Relaxed point defects in YInN2 (Pna21)

Each is one defect in a periodic cell, named by the atoms that it adds and removes. Nearby atoms may have rearranged, and its site needn't be the most stable one. Unless it was free, the lattice is the bulk crystal's, which may come from another functional.

One N vacancy (In16N31Y16, charge +3), loosely relaxed in r2SCAN:
63
Lattice="0 0 11.1086 -6.4491 -7.4549 5.5543 6.4491 -7.4549 5.5543" pbc="T T T"
N 0.389 -2.815 2.219
Y -0.654 -0.952 2.647
N -0.546 -0.866 4.939
N -3.576 -6.563 4.977
N 2.774 -6.585 4.96
N -0.429 -4.594 4.97
Y 0.603 -6.521 5.513
Y 3.817 -4.685 5.523
Y -2.582 -4.635 5.549
In 0.497 -2.739 5.515
N 0.464 -10.338 7.718
N -2.798 -8.377 7.732
N 0.405 -2.818 7.698
N 3.667 -8.368 7.768
N 0.571 -6.531 7.813
N 3.748 -4.705 7.827
N -2.607 -4.642 7.857
Y -3.87 -10.273 8.329
Y 2.626 -10.281 8.33
Y -0.573 -8.433 8.275
In -0.437 -4.676 8.337
In -3.368 -6.507 8.424
In 2.677 -6.547 8.375
Y -0.699 -1.041 8.396
Y 0.661 -13.936 10.521
N -3.73 -6.587 10.514
N 2.766 -6.568 10.533
N -0.445 -4.591 10.505
N -0.45 -12.024 10.555
N -3.812 -10.257 10.606
N 2.654 -10.231 10.619
N -0.597 -8.385 10.564
N -0.561 -0.896 10.747
In 0.518 -10.189 11.091
In -2.711 -8.456 11.104
In 3.756 -8.391 11.088
Y 0.593 -6.511 11.082
Y 3.805 -4.685 11.104
Y -2.609 -4.635 11.073
In 0.519 -2.783 11.147
N 0.431 -10.263 13.275
N -2.782 -8.367 13.275
N 3.658 -8.35 13.268
N 0.574 -6.491 13.377
N -2.63 -4.675 13.351
N 3.776 -4.685 13.382
Y -3.889 -10.235 13.846
Y 2.603 -10.234 13.846
Y -0.61 -8.342 13.862
In -3.601 -6.508 13.885
In 2.7 -6.528 13.894
In -0.509 -4.681 13.911
In -0.715 -11.836 13.977
N -0.406 -12.148 16.055
N -3.812 -10.252 16.146
N 2.665 -10.229 16.134
N -0.57 -8.441 16.158
In 0.55 -10.241 16.662
In -2.701 -8.442 16.651
In 3.705 -8.4 16.696
Y 0.61 -14.004 16.837
N 0.574 -14.007 19.222
In -0.584 -12.071 19.461

One N vacancy (In16N31Y16, charge +1), loosely relaxed in r2SCAN:
63
Lattice="0 0 11.1086 -6.4491 -7.4549 5.5543 6.4491 -7.4549 5.5543" pbc="T T T"
N 0.415 -2.819 2.216
Y -0.617 -0.93 2.684
N -3.597 -6.538 4.948
N 2.804 -6.554 4.963
N -0.447 -4.601 4.967
N -0.554 -0.911 4.972
Y 0.616 -6.515 5.501
In 0.518 -2.766 5.533
Y 3.852 -4.666 5.594
Y -2.595 -4.644 5.594
N 0.439 -10.275 7.736
N 0.442 -2.854 7.718
N 3.688 -8.356 7.759
N -2.849 -8.307 7.767
N 0.588 -6.519 7.797
N -2.654 -4.666 7.895
N 3.853 -4.693 7.898
Y -3.841 -10.262 8.309
Y 2.617 -10.261 8.311
Y -0.631 -8.367 8.289
In -3.842 -6.468 8.345
In -0.488 -4.698 8.343
In 2.709 -6.518 8.359
Y -0.662 -1.032 8.362
N -0.456 -12.013 10.508
N -3.731 -6.579 10.536
N 2.776 -6.575 10.528
N -0.428 -4.61 10.519
Y 0.647 -13.923 10.644
N -3.791 -10.263 10.605
N 2.653 -10.241 10.611
N -0.584 -8.382 10.58
N -0.559 -0.917 10.685
Y -2.62 -4.656 11.016
Y 3.845 -4.663 11.018
In 0.511 -10.2 11.123
In -2.719 -8.414 11.085
In 3.75 -8.402 11.096
Y 0.608 -6.521 11.106
In 0.523 -2.786 11.139
N 0.416 -10.315 13.305
N -2.781 -8.355 13.268
N 3.666 -8.345 13.28
N -2.639 -4.661 13.314
N 3.784 -4.674 13.313
N 0.573 -6.513 13.405
In -0.405 -12.218 13.899
Y -3.83 -10.246 13.856
Y 2.591 -10.235 13.857
Y -0.619 -8.403 13.875
In -3.633 -6.496 13.867
In 2.723 -6.499 13.888
In -0.525 -4.679 13.899
N -0.386 -12.118 16.099
N -3.807 -10.219 16.148
N 2.65 -10.214 16.148
N -0.589 -8.407 16.171
In 0.517 -10.23 16.665
In -2.722 -8.398 16.692
In 3.723 -8.396 16.686
Y 0.602 -13.999 16.799
N 0.568 -13.994 19.19
In -0.573 -12.063 19.431

One N vacancy (In16N31Y16, charge -1), relaxed in r2SCAN:
63
Lattice="0 0 11.1086 -6.4491 -7.4549 5.5543 6.4491 -7.4549 5.5543" pbc="T T T"
N 0.416 -2.814 2.229
Y -0.594 -0.851 2.671
N -3.635 -6.542 4.942
N -0.57 -0.916 4.938
N 2.82 -6.52 4.975
N -0.448 -4.597 4.975
Y 0.619 -6.516 5.481
In 0.515 -2.744 5.53
Y -2.589 -4.688 5.635
Y 3.862 -4.648 5.687
N 0.507 -10.321 7.698
N 0.357 -2.769 7.719
N -2.627 -8.425 7.774
N 3.655 -8.359 7.767
N 0.575 -6.503 7.774
N -2.646 -4.713 7.917
N 3.589 -4.565 7.981
Y -3.806 -10.257 8.273
Y 2.655 -10.292 8.326
Y -0.515 -8.412 8.335
In -3.875 -6.645 8.276
In -0.489 -4.675 8.329
In 2.686 -6.505 8.354
Y -0.65 -0.908 8.412
N -0.461 -12.023 10.454
N -3.678 -6.602 10.508
N 2.768 -6.598 10.531
N -0.404 -4.596 10.515
N -3.788 -10.268 10.586
N 2.681 -10.273 10.645
N -0.537 -8.389 10.646
N -0.558 -0.868 10.736
Y 3.83 -4.644 10.939
Y -2.616 -4.678 10.966
Y 0.632 -13.881 11.077
In 0.525 -10.242 11.142
In -2.704 -8.419 11.09
In 3.764 -8.408 11.115
Y 0.62 -6.505 11.137
In 0.507 -2.757 11.17
N 0.405 -10.379 13.31
N -2.772 -8.323 13.273
N 3.666 -8.34 13.301
N -2.631 -4.683 13.276
N 3.797 -4.682 13.251
N 0.583 -6.507 13.426
In -0.562 -12.348 13.801
Y 2.592 -10.271 13.832
Y -0.609 -8.432 13.83
Y -3.933 -10.134 13.917
In -3.703 -6.487 13.876
In 2.74 -6.475 13.89
In -0.534 -4.666 13.9
N -0.417 -12.104 16.033
N 2.667 -10.212 16.111
N -0.557 -8.408 16.112
N -3.825 -10.174 16.205
In 0.519 -10.255 16.621
Y 0.618 -13.985 16.687
In -2.677 -8.376 16.715
In 3.709 -8.386 16.699
N 0.57 -13.975 18.992
In -0.547 -12.104 19.402

One N vacancy (In16N31Y16, charge +2, atomic moments summing to 0.6 μB), loosely relaxed in r2SCAN:
63
Lattice="0 0 11.1086 -6.4491 -7.4549 5.5543 6.4491 -7.4549 5.5543" pbc="T T T"
N 0.405 -2.812 2.218
Y -0.623 -0.928 2.678
N 2.796 -6.564 4.96
N -3.587 -6.546 4.968
N -0.445 -4.594 4.965
N -0.549 -0.886 4.969
Y 0.61 -6.517 5.488
In 0.508 -2.755 5.524
Y 3.834 -4.674 5.574
Y -2.59 -4.635 5.581
N 0.453 -10.304 7.732
N -2.817 -8.349 7.749
N 0.424 -2.842 7.707
N 3.688 -8.359 7.764
N 0.58 -6.522 7.786
N -2.633 -4.653 7.892
N 3.794 -4.694 7.883
Y -3.851 -10.277 8.314
Y 2.628 -10.271 8.315
Y -0.598 -8.393 8.279
In -0.459 -4.694 8.343
In -3.609 -6.496 8.384
In 2.686 -6.539 8.364
Y -0.678 -1.038 8.372
N -0.46 -12.017 10.53
N -3.727 -6.589 10.531
N 2.763 -6.576 10.529
N -0.431 -4.606 10.515
Y 0.648 -13.933 10.581
N -3.8 -10.265 10.604
N 2.653 -10.236 10.612
N -0.588 -8.379 10.572
N -0.563 -0.914 10.699
Y 3.822 -4.674 11.04
Y -2.614 -4.644 11.032
In 0.513 -10.194 11.1
In -2.712 -8.44 11.093
In 3.751 -8.397 11.092
Y 0.6 -6.517 11.113
In 0.518 -2.782 11.143
N 0.421 -10.29 13.284
N -2.785 -8.356 13.27
N 3.66 -8.349 13.273
N -2.635 -4.669 13.319
N 3.782 -4.684 13.325
N 0.571 -6.506 13.412
In -0.555 -12.043 13.933
Y -3.861 -10.234 13.854
Y 2.593 -10.229 13.854
Y -0.62 -8.381 13.872
In -3.617 -6.496 13.88
In 2.718 -6.511 13.89
In -0.522 -4.674 13.903
N -0.392 -12.13 16.086
N -3.814 -10.231 16.147
N 2.655 -10.217 16.142
N -0.583 -8.426 16.166
In 0.534 -10.233 16.669
In -2.714 -8.42 16.671
In 3.718 -8.395 16.691
Y 0.609 -13.999 16.825
N 0.571 -13.998 19.212
In -0.583 -12.065 19.445

One Y vacancy (In16N32Y15, charge -3), loosely relaxed in r2SCAN:
63
Lattice="0 0 11.1086 -6.4491 -7.4549 5.5543 6.4491 -7.4549 5.5543" pbc="T T T"
N 0.528 -2.892 2.196
Y -0.549 -0.858 2.355
N -0.612 -1.012 4.793
N -3.407 -6.571 4.9
N 2.741 -6.617 4.938
N -0.439 -4.59 4.997
Y 0.583 -6.516 5.512
Y -2.645 -4.681 5.533
Y 3.865 -4.734 5.553
In 0.452 -2.709 5.567
N 3.608 -8.335 7.733
N 0.477 -10.288 7.759
N -2.777 -8.382 7.751
N 0.572 -6.475 7.801
N -2.638 -4.669 7.834
N 3.798 -4.691 7.847
N 0.382 -2.738 7.778
Y -0.596 -8.389 8.285
In -3.733 -6.512 8.29
In -0.508 -4.638 8.333
Y -3.804 -10.271 8.407
Y 2.632 -10.239 8.361
In 2.702 -6.511 8.371
Y -0.533 -0.796 8.57
N -0.568 -11.891 10.481
N -3.595 -6.587 10.509
N -0.43 -4.666 10.508
N 2.653 -10.193 10.645
N -0.564 -8.364 10.571
N 2.775 -6.583 10.552
N -3.819 -10.271 10.705
N -0.669 -1.09 10.818
In 0.506 -10.228 11.107
In -2.689 -8.413 11.127
In 3.832 -8.397 11.11
Y 0.606 -6.539 11.127
Y -2.617 -4.68 11.072
Y 3.82 -4.65 11.084
In 0.541 -2.834 11.119
N 0.452 -10.248 13.301
N -2.781 -8.349 13.294
N 3.774 -8.315 13.318
N 0.553 -6.522 13.425
N -2.645 -4.65 13.356
N 3.796 -4.678 13.375
Y -3.849 -10.247 13.781
Y 2.645 -10.223 13.81
N 0.599 -13.935 13.879
In -0.486 -12.115 13.862
Y -0.641 -8.393 13.93
In -3.803 -6.503 13.932
In 2.723 -6.511 13.878
In -0.527 -4.653 13.931
N -0.505 -12.029 16.081
N -3.804 -10.252 16.069
N 2.607 -10.29 16.086
N -0.561 -8.433 16.209
Y 0.584 -14.02 16.353
In 0.51 -10.269 16.695
In 3.657 -8.465 16.661
In -2.754 -8.424 16.667
N 0.587 -13.946 18.757
In -0.458 -12.173 19.493

One Y vacancy (In16N32Y15, charge -2, atomic moments summing to 0.7 μB), loosely relaxed in r2SCAN:
63
Lattice="0 0 11.1086 -6.4491 -7.4549 5.5543 6.4491 -7.4549 5.5543" pbc="T T T"
N 0.523 -2.895 2.196
Y -0.547 -0.856 2.356
N -0.604 -1.021 4.791
N 2.754 -6.603 4.944
N -0.459 -4.597 4.998
Y 0.594 -6.503 5.526
Y -2.646 -4.665 5.538
Y 3.882 -4.757 5.55
In 0.452 -2.72 5.569
N 3.61 -8.334 7.734
N 0.474 -10.279 7.757
N -2.796 -8.376 7.751
N 0.578 -6.472 7.812
N -2.643 -4.67 7.825
N 3.81 -4.701 7.821
N 0.386 -2.75 7.775
Y -0.606 -8.378 8.265
In -3.731 -6.504 8.319
In -0.513 -4.64 8.34
Y -3.821 -10.263 8.421
Y 2.634 -10.228 8.362
In 2.709 -6.512 8.377
Y -0.534 -0.813 8.565
N -0.492 -11.905 10.439
N -3.592 -6.586 10.532
N -0.439 -4.671 10.516
N -0.571 -8.394 10.557
N 2.775 -6.579 10.559
N -3.798 -10.297 10.724
N 2.67 -10.192 10.653
N -0.665 -1.078 10.816
In 0.54 -10.198 11.121
In -2.69 -8.418 11.133
In 3.844 -8.386 11.117
Y 0.601 -6.549 11.115
Y -2.621 -4.667 11.081
Y 3.807 -4.647 11.104
In 0.531 -2.836 11.118
N 0.444 -10.253 13.3
N -2.773 -8.349 13.302
N 3.773 -8.312 13.322
N 0.561 -6.524 13.418
N -2.65 -4.655 13.374
N 3.808 -4.664 13.407
Y -3.845 -10.258 13.768
Y 2.644 -10.22 13.812
N 0.602 -13.928 13.874
In -0.489 -12.114 13.891
Y -0.633 -8.388 13.937
In -3.808 -6.508 13.869
In 2.724 -6.512 13.88
In -0.523 -4.658 13.925
N -3.462 -6.586 15.979
N -0.516 -12.022 16.099
N -3.815 -10.258 16.061
N 2.593 -10.276 16.09
N -0.59 -8.402 16.226
Y 0.578 -14.023 16.348
In 0.5 -10.252 16.691
In 3.662 -8.463 16.665
In -2.777 -8.448 16.677
N 0.584 -13.957 18.746
In -0.444 -12.175 19.415

One In vacancy (In15N32Y16, charge -3), relaxed in r2SCAN:
63
Lattice="0 0 11.1086 -6.4491 -7.4549 5.5543 6.4491 -7.4549 5.5543" pbc="T T T"
N 0.434 -2.834 2.197
Y -0.631 -0.943 2.768
N -3.676 -6.585 4.943
N 2.761 -6.608 4.987
N -0.372 -4.639 4.962
N -0.526 -0.938 5.04
Y 0.601 -6.569 5.535
Y -2.55 -4.72 5.55
Y 3.835 -4.673 5.515
In 0.513 -2.774 5.562
N 3.645 -8.388 7.744
N -2.775 -8.345 7.739
N 0.425 -2.843 7.746
N 0.575 -6.532 7.833
N -2.629 -4.725 7.846
N 3.777 -4.691 7.824
Y -3.839 -10.234 8.312
In 2.716 -6.532 8.331
Y -0.605 -0.91 8.326
Y 2.579 -10.275 8.447
Y -0.603 -8.425 8.421
In -3.755 -6.521 8.358
In -0.504 -4.699 8.355
N -0.575 -12.289 10.481
N 2.822 -6.577 10.498
N -3.741 -6.518 10.523
N -0.434 -4.572 10.523
N 2.958 -10.294 10.647
N -3.818 -10.21 10.582
N -0.72 -8.115 10.619
N -0.581 -0.961 10.61
Y -2.626 -4.643 11.048
Y 0.593 -13.963 11.098
In -2.754 -8.36 11.109
In 3.773 -8.413 11.116
Y 0.621 -6.494 11.085
Y 3.822 -4.666 11.101
In 0.518 -2.757 11.126
N -2.848 -8.365 13.295
N 3.696 -8.289 13.301
N 0.553 -13.983 13.406
N 0.602 -6.477 13.376
N -2.651 -4.677 13.353
N 3.771 -4.648 13.379
N 0.439 -10.276 13.731
Y 2.591 -10.249 13.686
Y -0.613 -8.401 13.727
In -0.521 -12.116 13.875
Y -3.842 -10.266 13.861
In -3.752 -6.507 13.888
In 2.72 -6.489 13.919
In -0.521 -4.682 13.896
N 2.692 -10.243 16.048
N -0.505 -12.095 16.095
N -0.613 -8.36 16.08
N -3.804 -10.227 16.151
In 0.518 -10.222 16.48
Y 0.571 -13.948 16.651
In -2.693 -8.396 16.662
In 3.724 -8.449 16.662
N 0.454 -10.283 18.757
N 0.574 -13.959 18.924
In -0.497 -12.081 19.497

One In vacancy (In15N32Y16, charge -2, atomic moments summing to 0.7 μB), loosely relaxed in r2SCAN:
63
Lattice="0 0 11.1086 -6.4491 -7.4549 5.5543 6.4491 -7.4549 5.5543" pbc="T T T"
N 0.442 -2.835 2.194
Y -0.64 -0.958 2.749
N -3.665 -6.612 4.952
N 2.743 -6.612 4.997
N -0.355 -4.662 4.966
N -0.512 -0.937 5.023
Y 0.585 -6.614 5.531
Y -2.533 -4.746 5.541
Y 3.819 -4.673 5.51
In 0.514 -2.782 5.561
N 0.452 -10.275 7.727
N 3.618 -8.422 7.744
N -2.724 -8.344 7.736
N 0.42 -2.844 7.746
N -2.613 -4.736 7.821
N 3.757 -4.693 7.819
N 0.556 -6.566 7.852
Y -3.83 -10.226 8.3
In -3.729 -6.526 8.346
In 2.708 -6.546 8.321
Y -0.589 -0.899 8.335
In -0.502 -4.704 8.351
Y -0.601 -8.432 8.536
Y 2.564 -10.262 8.559
N -0.565 -12.282 10.525
N 2.837 -6.558 10.491
N -3.723 -6.498 10.515
N -0.467 -4.561 10.521
N -3.817 -10.203 10.574
N -0.601 -0.964 10.624
N 2.942 -10.284 10.785
N -0.698 -8.133 10.762
Y 0.599 -13.981 11.108
In -2.782 -8.352 11.116
In 3.805 -8.377 11.125
Y 0.635 -6.449 11.083
Y 3.845 -4.652 11.098
Y -2.654 -4.607 11.06
In 0.512 -2.759 11.125
N -2.881 -8.346 13.297
N 3.717 -8.268 13.307
N 0.572 -14.005 13.412
N 0.608 -6.449 13.363
N -2.674 -4.635 13.39
N 3.787 -4.645 13.381
N 0.396 -10.326 13.487
Y 2.66 -10.249 13.573
Y -0.651 -8.332 13.612
In -0.558 -12.187 13.853
Y -3.857 -10.262 13.871
In -3.766 -6.485 13.897
In 2.722 -6.478 13.929
In -0.522 -4.667 13.901
N 2.625 -10.232 15.944
N -0.465 -12.043 16.044
N -0.586 -8.441 15.962
N -3.804 -10.237 16.164
Y 0.582 -13.94 16.623
In 0.535 -10.214 16.626
In 3.694 -8.466 16.648
In -2.656 -8.418 16.647
N 0.569 -13.936 18.904
In -0.505 -12.097 19.536

One interstitial N atom (In16N33Y16, charge +1, atomic moments summing to 1.4 μB), loosely relaxed in r2SCAN:
65
Lattice="0 0 11.1086 -6.4491 -7.4549 5.5543 6.4491 -7.4549 5.5543" pbc="T T T"
N 0.435 -2.855 2.19
Y -0.6 -0.966 2.773
N 2.799 -6.566 4.96
N -3.664 -6.549 4.964
N -0.475 -4.594 4.972
N -0.59 -0.947 5.071
Y 0.627 -6.471 5.511
Y 3.829 -4.663 5.546
Y -2.636 -4.636 5.545
In 0.494 -2.779 5.586
N -2.876 -8.335 7.744
N 0.418 -10.321 7.829
N 3.693 -8.31 7.751
N 0.569 -6.472 7.768
N 0.432 -2.847 7.758
N 3.744 -4.707 7.852
N -2.667 -4.642 7.871
Y -0.666 -8.335 8.124
Y 2.667 -10.266 8.152
Y -3.86 -10.257 8.348
Y -0.612 -0.957 8.327
In -3.763 -6.492 8.369
In 2.648 -6.543 8.375
In -0.504 -4.682 8.355
N 2.678 -10.242 10.443
N -0.645 -8.375 10.412
N -0.456 -12.061 10.521
N -3.693 -6.589 10.534
N -0.419 -4.657 10.529
N -3.817 -10.25 10.641
In 0.52 -10.179 10.578
N 2.726 -6.611 10.552
N -0.576 -0.964 10.608
Y 0.602 -13.973 11.054
In -2.709 -8.419 11.098
In 3.714 -8.44 11.112
Y 0.558 -6.588 11.125
Y -2.597 -4.712 11.062
Y 3.748 -4.689 11.13
In 0.496 -2.801 11.124
N 0.708 -9.747 12.797
N 3.67 -8.366 13.306
N -2.788 -8.333 13.291
N -2.628 -4.717 13.326
N 0.57 -13.983 13.357
N 3.754 -4.692 13.404
N 0.535 -6.516 13.451
N 0.255 -10.453 13.799
Y -3.853 -10.248 13.859
In -3.74 -6.491 13.899
In 2.693 -6.535 13.902
In -0.529 -4.663 13.908
In -0.692 -12.421 14.041
Y 2.686 -10.224 13.981
Y -0.714 -8.271 14.027
N -3.825 -10.244 16.145
N -0.503 -12.134 16.186
N 2.634 -10.245 16.272
N -0.606 -8.389 16.315
Y 0.608 -14.017 16.722
In 0.468 -10.275 16.711
In -2.799 -8.411 16.697
In 3.755 -8.376 16.698
N 0.572 -13.99 19
In -0.569 -12.187 19.425

One interstitial N atom (In16N33Y16, charge +3), loosely relaxed in r2SCAN:
65
Lattice="0 0 11.1086 -6.4491 -7.4549 5.5543 6.4491 -7.4549 5.5543" pbc="T T T"
N 0.449 -2.826 2.241
Y -0.65 -0.918 2.743
N -0.395 -4.616 4.92
N -3.656 -6.561 5.018
N 2.826 -6.547 4.999
N -0.571 -0.908 5.077
In 0.508 -2.752 5.242
Y -2.575 -4.638 5.3
Y 0.621 -6.567 5.418
Y 3.844 -4.654 5.585
N -1.153 -3.064 7.433
N -2.798 -8.378 7.708
N 3.685 -8.372 7.686
N 0.687 -6.707 7.709
N -1.946 -4.118 7.664
N 0.134 -3.121 7.737
N 3.763 -4.615 7.88
Y -0.598 -8.484 8.245
Y -3.808 -10.291 8.311
In 2.777 -6.543 8.309
Y 2.584 -10.192 8.369
In -3.962 -6.806 8.386
In -0.273 -5.16 8.655
N -0.465 -12.068 10.499
N 2.762 -6.566 10.476
N -3.636 -6.498 10.457
N -0.588 -0.997 10.509
N -3.809 -10.211 10.648
N -0.589 -8.413 10.554
N 2.645 -10.214 10.678
N -0.397 -4.725 10.712
Y 0.583 -13.984 10.998
Y 3.803 -4.637 10.975
In 0.48 -10.248 11.113
In -2.685 -8.373 11.116
In 3.726 -8.362 11.126
In 0.501 -2.767 11.145
Y -2.617 -4.63 11.21
Y 0.673 -6.671 11.274
N 0.515 -13.942 13.301
N 0.433 -10.289 13.282
N -2.862 -8.356 13.283
N 3.569 -8.2 13.296
N 3.799 -4.645 13.287
N 0.55 -6.59 13.545
N -2.67 -4.652 13.535
Y -3.948 -10.239 13.765
Y 2.597 -10.125 13.767
Y 5.717 -8.292 13.804
In -0.523 -12.101 13.901
Y -0.686 -8.46 13.929
In -3.765 -6.52 13.938
In 2.706 -6.396 13.949
In -0.488 -4.714 13.85
N 2.674 -10.275 16.049
N -3.884 -10.215 16.026
N -0.447 -12.092 16.059
N -0.61 -8.465 16.194
In 0.541 -10.273 16.645
In -2.749 -8.444 16.631
In 3.732 -8.429 16.62
Y 0.609 -13.933 16.69
N 0.475 -10.349 18.817
N 0.564 -13.959 18.97
In -0.544 -12.119 19.434

One interstitial N atom (In16N33Y16, charge -1), loosely relaxed in r2SCAN:
65
Lattice="0 0 11.1086 -6.4491 -7.4549 5.5543 6.4491 -7.4549 5.5543" pbc="T T T"
N 0.45 -2.843 2.181
Y -0.598 -0.946 2.758
N 2.817 -6.576 4.944
N -3.66 -6.547 4.955
N -0.472 -4.566 4.972
N -0.577 -0.955 5.051
Y 0.635 -6.454 5.489
Y 3.856 -4.675 5.521
Y -2.642 -4.615 5.518
In 0.509 -2.766 5.592
N -2.866 -8.344 7.742
N 3.697 -8.304 7.748
N 0.593 -6.465 7.746
N -2.658 -4.654 7.833
N 3.767 -4.729 7.814
N 0.457 -2.855 7.764
Y 2.629 -10.262 8.102
Y -0.624 -8.371 8.066
In -0.505 -4.695 8.342
Y -0.583 -0.956 8.343
Y -3.85 -10.247 8.359
In -3.755 -6.488 8.35
In 2.668 -6.532 8.373
N -0.626 -8.378 10.345
N 2.693 -10.233 10.389
N -0.432 -12.055 10.507
N -3.681 -6.583 10.52
N -0.39 -4.673 10.524
N -3.8 -10.252 10.649
N 2.733 -6.617 10.557
N -0.542 -0.958 10.625
In 0.542 -10.166 10.851
Y 0.618 -13.958 11.063
In 3.72 -8.458 11.116
In -2.665 -8.409 11.078
Y 0.567 -6.628 11.142
Y -2.578 -4.704 11.057
Y 3.762 -4.697 11.143
In 0.525 -2.809 11.113
N 0.767 -9.643 12.884
N -2.764 -8.353 13.264
N 3.737 -8.334 13.304
N -2.621 -4.721 13.325
N 0.574 -13.984 13.352
N 3.774 -4.67 13.426
N 0.561 -6.472 13.456
Y -3.81 -10.266 13.827
In -3.708 -6.518 13.887
In 2.711 -6.54 13.88
In -0.52 -4.656 13.904
In -0.619 -12.303 14.018
Y 2.609 -10.211 13.955
Y -0.63 -8.359 14.009
N 0.326 -10.427 14.076
N -3.8 -10.242 16.118
N -0.527 -12.191 16.217
N 2.701 -10.252 16.33
N -0.6 -8.33 16.376
In 0.476 -10.277 16.547
Y 0.614 -14.024 16.714
In -2.771 -8.403 16.687
In 3.773 -8.385 16.691
N 0.425 -10.329 18.792
N 0.594 -13.989 18.998
In -0.519 -12.139 19.412

One interstitial N atom (In16N33Y16, charge -3), loosely relaxed in r2SCAN:
65
Lattice="0 0 11.1086 -6.4491 -7.4549 5.5543 6.4491 -7.4549 5.5543" pbc="T T T"
Y 2.524 -2.969 2.848
Y -0.483 -0.952 2.763
N -0.487 -4.607 4.844
N -3.715 -6.529 4.901
N 2.688 -6.547 5.014
N -0.522 -0.967 5.066
Y 3.843 -4.715 5.592
In 0.478 -2.845 5.574
Y 0.392 -6.509 5.764
Y -2.553 -4.767 5.795
N -1.559 -6.411 7.017
N 0.411 -2.94 7.742
N 0.42 -10.263 7.795
N -2.971 -8.612 7.824
N 3.827 -8.373 7.785
N 3.899 -4.674 7.866
N 0.851 -6.611 8.142
Y 2.655 -10.26 8.258
Y -0.734 -8.3 8.292
In -3.569 -6.507 8.275
In -0.585 -4.816 8.328
N -2.854 -4.351 8.288
Y -0.592 -0.981 8.294
In 2.918 -6.537 8.437
N -0.447 -12.071 10.52
N -3.665 -6.616 10.476
N -0.425 -4.637 10.524
N 2.674 -10.242 10.578
N -0.618 -8.392 10.606
N 2.96 -6.541 10.619
N -0.567 -0.948 10.574
N -3.813 -10.325 10.708
Y -2.652 -4.613 10.844
Y 0.694 -6.536 10.896
Y 0.616 -13.973 11.061
In 0.53 -10.212 11.063
In -2.744 -8.439 11.095
Y 3.898 -4.596 11.096
In 0.54 -2.797 11.078
In 3.781 -8.444 11.15
N 0.366 -10.232 13.236
N 0.588 -6.5 13.228
N -2.692 -4.691 13.2
N 0.401 -2.888 13.241
N 0.659 -13.95 13.346
N -2.855 -8.347 13.27
N 3.713 -8.274 13.326
N 3.821 -4.718 13.376
Y -3.839 -10.281 13.829
Y -0.662 -8.328 13.775
In -0.587 -4.722 13.789
In -0.406 -12.115 13.887
In -3.742 -6.47 13.857
In 2.659 -6.491 13.92
Y 2.473 -10.012 14.018
N -0.588 -8.441 16.043
N -0.368 -12.057 16.075
N -3.785 -10.205 16.097
N 2.604 -10.111 16.307
Y 0.644 -13.98 16.636
In 0.48 -10.182 16.736
In 3.752 -8.325 16.725
In -2.685 -8.3 16.768
N 0.554 -13.974 18.915
In -0.51 -12.128 19.455

One interstitial N atom (In16N33Y16, charge +2, atomic moments summing to 0.7 μB), loosely relaxed in r2SCAN:
65
Lattice="0 0 11.1086 -6.4491 -7.4549 5.5543 6.4491 -7.4549 5.5543" pbc="T T T"
N 0.441 -2.834 2.203
Y -0.632 -0.933 2.751
N -0.384 -4.641 4.886
N -3.638 -6.539 5.021
N 2.81 -6.529 5.003
N -0.557 -0.921 5.071
Y 0.609 -6.575 5.433
Y -2.546 -4.612 5.377
In 0.493 -2.788 5.368
Y 3.843 -4.64 5.587
N -1.268 -3.047 7.405
N 0.465 -10.347 7.713
N -2.785 -8.369 7.706
N 3.695 -8.361 7.701
N 0.684 -6.716 7.735
N -2.035 -4.207 7.679
N 0.116 -3.104 7.676
N 3.76 -4.603 7.886
Y -3.832 -10.274 8.317
Y 2.599 -10.21 8.332
Y -0.597 -8.486 8.291
In 2.78 -6.536 8.324
Y -0.745 -0.896 8.27
In -3.936 -6.771 8.371
In -0.289 -5.105 8.599
N -0.46 -12.068 10.507
N 2.786 -6.556 10.488
N -3.644 -6.512 10.458
N -0.596 -0.986 10.531
N -3.815 -10.213 10.636
N 2.658 -10.201 10.629
N -0.586 -8.425 10.597
N -0.385 -4.723 10.683
Y 0.593 -13.987 10.991
Y 3.809 -4.622 10.984
In 0.516 -10.26 11.122
In -2.7 -8.385 11.123
In 3.742 -8.367 11.134
In 0.498 -2.772 11.127
Y 0.679 -6.651 11.243
Y -2.602 -4.637 11.164
N 0.525 -13.949 13.297
N 0.483 -10.311 13.293
N -2.873 -8.366 13.29
N 3.555 -8.167 13.299
N 3.796 -4.621 13.299
N 0.544 -6.587 13.508
N -2.67 -4.663 13.465
Y -4 -10.239 13.773
Y 2.663 -10.131 13.803
In -0.498 -4.712 13.837
In -0.515 -12.107 13.901
Y -0.673 -8.473 13.886
In -3.754 -6.51 13.939
In 2.69 -6.377 13.944
N -3.876 -10.204 16.034
N -0.438 -12.1 16.065
N 2.677 -10.254 16.089
N -0.607 -8.474 16.15
In 0.538 -10.269 16.645
In -2.737 -8.431 16.624
In 3.73 -8.402 16.64
Y 0.61 -13.951 16.705
N 0.561 -13.982 18.988
In -0.542 -12.13 19.438
